Relaxed point defects in Ba7Sr5Mo4N16 (P21)

Each is one defect in a periodic cell, named by the atoms that it adds and removes. Nearby atoms may have rearranged, and its site needn't be the most stable one. Unless it was free, the lattice is the bulk crystal's, which may come from another functional.

Os in place of one Mo atom (Ba14Mo7N32OsSr10, charge -4), loosely relaxed in r2SCAN:
64
Lattice="10.0159 0 0.0034 0 10.6126 0 -0.0253 0 12.0148" pbc="T T T"
N 1.762 1.242 0.106
N 6.802 9.888 0.142
N 9.31 2.973 0.288
N 4.332 8.137 0.356
Sr 7.148 1.574 1.212
Sr 2.185 9.527 1.215
Mo 0.436 1.881 1.282
Mo 5.492 9.241 1.326
Ba 5.603 5.835 1.375
Ba 0.438 5.377 1.492
Sr 8.742 8.62 1.642
Ba 3.721 2.659 1.79
N 4.529 0.05 2.024
N 9.433 0.503 2.013
N 1.189 2.897 2.632
N 6.295 8.237 2.663
N 1.067 8.343 3
N 6.227 2.694 3.315
N 4.405 5.151 3.68
N 9.632 5.564 4.069
Ba 8.737 3.131 4.265
Os 0.09 7.345 4.267
Ba 0.429 0.019 4.497
Ba 5.483 0.315 4.54
Mo 5.414 3.833 4.547
Ba 3.355 7.648 4.496
Sr 7.127 6.91 4.722
Sr 2.085 4.344 4.818
N 4.284 2.759 5.568
N 9.251 8.33 5.621
N 6.706 4.54 5.677
N 8.22 1.196 6.331
N 3.222 9.893 6.253
N 0.703 2.842 6.358
N 5.722 8.171 6.475
N 2.231 6.109 6.563
Sr 2.805 1.602 7.243
Ba 9.826 5.374 7.323
Sr 7.849 9.504 7.256
Mo 9.57 1.863 7.445
Ba 4.539 5.755 7.438
Mo 4.548 9.27 7.428
Ba 1.275 8.416 7.649
Ba 6.278 2.619 7.733
N 5.536 0.05 8.175
N 0.556 0.522 8.245
N 8.825 2.973 8.75
N 3.769 8.336 8.825
N 3.649 2.868 9.327
N 8.768 8.202 9.309
N 5.48 5.3 9.991
N 0.469 5.727 10.018
Ba 6.242 7.929 10.222
Sr 1.242 3.26 10.342
Ba 9.428 0.017 10.597
Ba 4.319 0.439 10.591
Mo 4.47 3.894 10.653
Sr 7.828 4.268 10.726
Sr 2.796 6.858 10.73
Mo 9.531 7.178 10.667
N 5.643 2.79 11.599
N 0.69 8.297 11.591
N 3.148 4.54 11.792
N 8.191 6.59 11.837

Os in place of one Mo atom (Ba14Mo7N32OsSr10, charge -2, atomic moments summing to 1.5 μB), loosely relaxed in r2SCAN:
64
Lattice="10.0159 0 0.0034 0 10.6126 0 -0.0253 0 12.0148" pbc="T T T"
N 1.719 1.213 0.115
N 6.748 9.882 0.166
N 9.301 2.99 0.351
N 4.296 8.113 0.394
Sr 7.136 1.569 1.204
Sr 2.18 9.525 1.188
Mo 0.421 1.856 1.313
Ba 5.6 5.818 1.335
Ba 0.59 5.318 1.383
Mo 5.457 9.221 1.359
Sr 8.695 8.632 1.595
Ba 3.727 2.609 1.8
N 9.419 0.486 2.065
N 4.471 10.607 2.098
N 1.207 2.835 2.668
N 6.301 8.206 2.661
N 1.074 8.323 3.037
N 6.25 2.75 3.284
N 4.413 5.184 3.683
N 9.776 5.566 4.012
Os 0.045 7.365 4.228
Ba 8.737 3.138 4.264
Ba 0.543 0.108 4.545
Mo 5.426 3.861 4.534
Ba 3.401 7.653 4.491
Ba 5.525 0.359 4.571
Sr 7.046 6.931 4.74
Sr 2.118 4.325 4.828
N 4.309 2.775 5.554
N 6.735 4.564 5.649
N 9.222 8.274 5.61
N 3.207 9.901 6.213
N 8.253 1.176 6.276
N 0.716 2.842 6.357
N 2.238 6.166 6.524
N 5.707 8.192 6.457
Sr 2.828 1.618 7.254
Ba 9.842 5.372 7.33
Sr 7.835 9.506 7.278
Mo 9.576 1.855 7.427
Mo 4.529 9.292 7.405
Ba 4.524 5.758 7.45
Ba 6.283 2.644 7.726
Ba 1.281 8.426 7.68
N 5.516 0.083 8.121
N 0.561 0.511 8.214
N 8.828 2.946 8.742
N 3.763 8.38 8.82
N 3.634 2.893 9.339
N 8.757 8.188 9.317
N 5.434 5.326 10.033
N 0.461 5.712 10.025
Ba 6.225 7.931 10.234
Sr 1.227 3.236 10.333
Ba 9.452 0.014 10.575
Ba 4.321 0.45 10.568
Mo 4.44 3.906 10.68
Sr 7.817 4.252 10.728
Sr 2.803 6.859 10.705
Mo 9.519 7.16 10.676
N 5.628 2.803 11.604
N 0.678 8.275 11.6
N 3.114 4.541 11.841
N 8.198 6.563 11.867

Os in place of one Mo atom (Ba14Mo7N32OsSr10, atomic moments summing to 1.5 μB), relaxed in r2SCAN:
64
Lattice="10.0159 0 0.0034 0 10.6126 0 -0.0253 0 12.0148" pbc="T T T"
N 1.797 1.237 0.125
N 6.789 9.897 0.234
N 9.357 2.949 0.345
N 4.326 8.125 0.436
Sr 7.224 1.584 1.236
Os 0.506 1.849 1.342
Sr 2.15 9.52 1.265
Ba 0.567 5.328 1.388
Ba 5.634 5.77 1.391
Mo 5.499 9.216 1.406
Sr 8.727 8.539 1.646
Ba 3.785 2.58 1.778
N 9.569 0.402 2.033
N 4.472 10.541 2.217
N 1.24 2.875 2.718
N 6.363 8.15 2.664
N 6.278 2.823 3.329
N 1.195 8.238 3.266
N 4.475 5.253 3.818
N 9.43 5.811 3.801
Ba 3.741 7.888 4.222
Ba 8.775 3.2 4.28
Ba 0.538 0.007 4.571
Ba 5.585 0.45 4.631
Mo 5.469 3.902 4.622
Mo 0.412 7.169 4.576
Sr 2.164 4.183 4.735
Sr 7.167 6.887 4.741
N 4.298 2.828 5.605
N 9.286 8.257 5.583
N 1.724 6.493 5.733
N 6.759 4.578 5.793
N 3.233 9.881 6.234
N 8.245 1.2 6.278
N 0.699 2.949 6.426
N 5.693 8.131 6.424
Sr 2.815 1.58 7.278
Sr 7.826 9.497 7.274
Mo 9.566 1.866 7.431
Ba 9.458 5.311 7.444
Ba 4.404 5.748 7.395
Mo 4.522 9.205 7.406
Ba 1.204 8.493 7.743
Ba 6.241 2.581 7.803
N 0.542 0.495 8.187
N 5.515 10.554 8.221
N 3.708 8.12 8.685
N 8.795 2.927 8.756
N 8.742 8.208 9.338
N 3.624 2.852 9.357
N 5.491 5.251 9.842
N 0.488 5.762 9.924
Ba 6.211 7.903 10.252
Sr 1.25 3.265 10.355
Ba 9.418 0.042 10.608
Ba 4.337 0.466 10.641
Mo 4.479 3.902 10.634
Mo 9.521 7.167 10.67
Sr 7.827 4.201 10.773
Sr 2.807 6.882 10.781
N 5.659 2.809 11.6
N 0.658 8.261 11.648
N 3.186 4.575 11.803
N 8.213 6.531 11.849

Os in place of one Mo atom (Ba14Mo7N32OsSr10, charge +2), loosely relaxed in r2SCAN:
64
Lattice="10.0159 0 0.0034 0 10.6126 0 -0.0253 0 12.0148" pbc="T T T"
N 1.803 1.218 0.173
N 6.77 9.892 0.23
N 9.358 2.935 0.383
N 4.308 8.117 0.435
Sr 7.2 1.579 1.241
Sr 2.156 9.523 1.212
Ba 0.642 5.262 1.28
Mo 0.495 1.834 1.352
Ba 5.619 5.748 1.365
Mo 5.486 9.201 1.402
Sr 8.676 8.556 1.586
Ba 3.809 2.55 1.78
N 9.558 0.397 2.076
N 4.45 10.503 2.239
N 1.262 2.857 2.719
N 6.352 8.132 2.661
N 6.301 2.844 3.335
N 1.181 8.217 3.294
N 9.458 5.899 3.784
N 4.504 5.29 3.863
Ba 3.793 7.915 4.184
Ba 8.78 3.182 4.281
Os 0.397 7.2 4.542
Ba 0.617 0.127 4.556
Ba 5.599 0.47 4.625
Mo 5.497 3.911 4.629
Sr 2.219 4.143 4.73
Sr 7.115 6.874 4.724
N 9.316 8.239 5.526
N 4.32 2.844 5.608
N 1.648 6.532 5.643
N 6.812 4.574 5.793
N 8.332 1.157 6.242
N 3.214 9.849 6.194
N 0.73 2.958 6.425
N 5.698 8.124 6.375
Sr 2.866 1.57 7.294
Sr 7.793 9.5 7.279
Mo 9.611 1.859 7.432
Ba 4.486 5.719 7.439
Mo 4.511 9.183 7.362
Ba 9.408 5.277 7.535
Ba 6.266 2.546 7.81
Ba 1.21 8.556 7.785
N 0.609 0.525 8.225
N 5.512 10.536 8.159
N 3.696 8.094 8.634
N 8.803 2.913 8.736
N 3.659 2.855 9.344
N 8.751 8.154 9.283
N 5.493 5.259 9.865
N 0.455 5.688 9.997
Ba 6.203 7.9 10.246
Sr 1.27 3.178 10.325
Ba 9.438 0.034 10.616
Ba 4.372 0.46 10.611
Mo 4.481 3.899 10.641
Sr 2.817 6.865 10.749
Mo 9.509 7.146 10.663
Sr 7.83 4.199 10.78
N 5.661 2.807 11.597
N 0.648 8.245 11.636
N 3.17 4.556 11.813
N 8.19 6.552 11.843

Os in place of one Mo atom (Ba14Mo7N32OsSr10, charge -3, atomic moments summing to 0.8 μB), loosely relaxed in r2SCAN:
64
Lattice="10.0159 0 0.0034 0 10.6126 0 -0.0253 0 12.0148" pbc="T T T"
N 1.722 1.233 0.108
N 6.769 9.88 0.139
N 9.293 3.006 0.324
N 4.308 8.116 0.376
Sr 7.128 1.569 1.199
Sr 2.175 9.53 1.215
Mo 0.414 1.879 1.296
Ba 5.605 5.832 1.339
Mo 5.473 9.229 1.332
Ba 0.541 5.338 1.416
Sr 8.738 8.63 1.633
Ba 3.717 2.632 1.79
N 4.507 0.027 2.048
N 9.397 0.518 2.033
N 1.191 2.873 2.645
N 6.293 8.224 2.655
N 1.055 8.395 3.049
N 6.241 2.726 3.288
N 4.391 5.153 3.65
N 9.732 5.519 4.054
Os 0.047 7.308 4.232
Ba 8.734 3.098 4.272
Ba 0.484 0.024 4.51
Ba 5.498 0.333 4.548
Mo 5.416 3.853 4.525
Ba 3.353 7.646 4.481
Sr 7.091 6.952 4.725
Sr 2.101 4.327 4.827
N 4.3 2.771 5.552
N 6.716 4.57 5.64
N 9.251 8.329 5.59
N 3.206 9.897 6.231
N 8.231 1.196 6.318
N 0.706 2.849 6.367
N 2.234 6.143 6.543
N 5.714 8.193 6.46
Sr 2.815 1.612 7.242
Ba 9.835 5.376 7.323
Sr 7.847 9.506 7.253
Mo 9.573 1.864 7.446
Ba 4.535 5.768 7.433
Mo 4.535 9.288 7.411
Ba 6.279 2.635 7.718
Ba 1.274 8.424 7.674
N 5.514 0.079 8.144
N 0.559 0.526 8.247
N 8.824 2.973 8.746
N 3.765 8.364 8.818
N 3.631 2.889 9.332
N 8.759 8.187 9.314
N 5.447 5.32 10.012
N 0.465 5.722 10.025
Ba 6.231 7.934 10.219
Sr 1.223 3.245 10.331
Ba 9.432 0.008 10.591
Ba 4.307 0.449 10.573
Mo 4.443 3.908 10.666
Sr 7.812 4.261 10.717
Sr 2.795 6.867 10.706
Mo 9.521 7.166 10.676
N 5.625 2.804 11.597
N 0.68 8.283 11.599
N 3.123 4.551 11.823
N 8.195 6.567 11.862

Os in place of one Mo atom (Ba14Mo7N32OsSr10, charge -1, atomic moments summing to 0.8 μB), loosely relaxed in r2SCAN:
64
Lattice="10.0159 0 0.0034 0 10.6126 0 -0.0253 0 12.0148" pbc="T T T"
N 1.81 1.218 0.168
N 6.797 9.881 0.228
N 9.365 2.955 0.333
N 4.34 8.105 0.441
Sr 7.194 1.601 1.202
Sr 2.179 9.512 1.249
Mo 0.488 1.855 1.327
Ba 0.593 5.324 1.369
Ba 5.672 5.761 1.376
Mo 5.517 9.2 1.405
Sr 8.747 8.553 1.655
Ba 3.798 2.579 1.801
N 9.512 0.442 2.048
N 4.487 10.521 2.22
N 1.254 2.878 2.688
N 6.385 8.141 2.666
N 6.297 2.805 3.335
N 1.202 8.265 3.254
N 4.486 5.239 3.797
N 9.424 5.837 3.759
Ba 3.742 7.878 4.235
Ba 8.788 3.22 4.252
Mo 0.412 7.184 4.549
Ba 0.529 0.015 4.553
Ba 5.594 0.448 4.631
Mo 5.481 3.894 4.614
Sr 2.181 4.191 4.755
Sr 7.171 6.886 4.751
N 4.314 2.824 5.609
N 9.284 8.259 5.571
N 1.725 6.505 5.692
N 6.778 4.572 5.774
N 3.238 9.888 6.245
N 8.205 1.208 6.264
N 0.683 2.91 6.381
N 5.701 8.154 6.404
Sr 2.812 1.591 7.288
Sr 7.838 9.497 7.271
Mo 9.55 1.849 7.407
Mo 4.53 9.205 7.412
Ba 9.475 5.285 7.463
Ba 4.467 5.711 7.493
Ba 1.222 8.46 7.726
Ba 6.249 2.578 7.805
N 0.512 0.453 8.128
N 5.527 10.547 8.24
N 3.717 8.091 8.667
N 8.811 2.903 8.762
N 3.584 2.964 9.262
N 8.764 8.23 9.339
N 5.431 5.3 9.927
N 0.508 5.768 9.919
Ba 6.217 7.916 10.248
Sr 1.227 3.274 10.337
Ba 9.474 0.042 10.589
Ba 4.397 0.607 10.661
Os 4.394 3.919 10.669
Mo 9.537 7.17 10.661
Sr 7.75 4.223 10.762
Sr 2.845 6.853 10.768
N 0.683 8.254 11.64
N 5.675 2.885 11.654
N 8.228 6.54 11.842
N 3.089 4.522 11.858

Os in place of one Mo atom (Ba14Mo7N32OsSr10, charge +1, atomic moments summing to 0.7 μB), loosely relaxed in r2SCAN:
64
Lattice="10.0159 0 0.0034 0 10.6126 0 -0.0253 0 12.0148" pbc="T T T"
N 1.804 1.24 0.15
N 6.77 9.902 0.186
N 9.341 2.953 0.337
N 4.333 8.109 0.432
Sr 7.202 1.583 1.235
Mo 0.481 1.861 1.32
Sr 2.153 9.515 1.265
Ba 0.529 5.343 1.418
Ba 5.687 5.783 1.426
Mo 5.506 9.217 1.386
Sr 8.743 8.559 1.665
Ba 3.788 2.57 1.808
N 9.508 0.444 2.035
N 4.483 10.549 2.19
N 1.25 2.896 2.663
N 6.374 8.171 2.655
N 6.293 2.826 3.319
N 1.19 8.241 3.259
N 4.486 5.26 3.814
N 9.437 5.813 3.819
Ba 3.735 7.895 4.217
Ba 8.788 3.205 4.279
Ba 0.509 0.005 4.547
Ba 5.591 0.45 4.621
Mo 5.478 3.899 4.61
Mo 0.423 7.179 4.58
Sr 2.165 4.201 4.73
Sr 7.171 6.888 4.749
N 4.302 2.83 5.592
N 9.289 8.256 5.589
N 1.742 6.513 5.739
N 6.756 4.571 5.794
N 3.251 9.89 6.234
N 8.277 1.194 6.297
N 0.718 2.947 6.425
N 5.694 8.132 6.431
Sr 2.839 1.579 7.261
Sr 7.829 9.492 7.275
Mo 9.593 1.877 7.448
Ba 9.488 5.325 7.449
Ba 4.377 5.776 7.354
Mo 4.525 9.207 7.414
Ba 1.207 8.535 7.739
Ba 6.28 2.564 7.767
N 0.596 0.543 8.236
N 5.515 10.555 8.236
N 3.701 8.123 8.695
N 8.81 2.949 8.759
N 3.622 2.936 9.316
N 8.754 8.174 9.33
N 5.468 5.207 9.819
N 0.495 5.721 9.972
Ba 6.215 7.921 10.242
Sr 1.198 3.217 10.317
Ba 9.444 0.014 10.621
Ba 4.324 0.451 10.634
Os 4.459 3.912 10.62
Mo 9.522 7.144 10.674
Sr 7.829 4.208 10.758
Sr 2.802 6.895 10.77
N 5.639 2.874 11.599
N 0.659 8.237 11.652
N 3.201 4.522 11.788
N 8.189 6.525 11.841
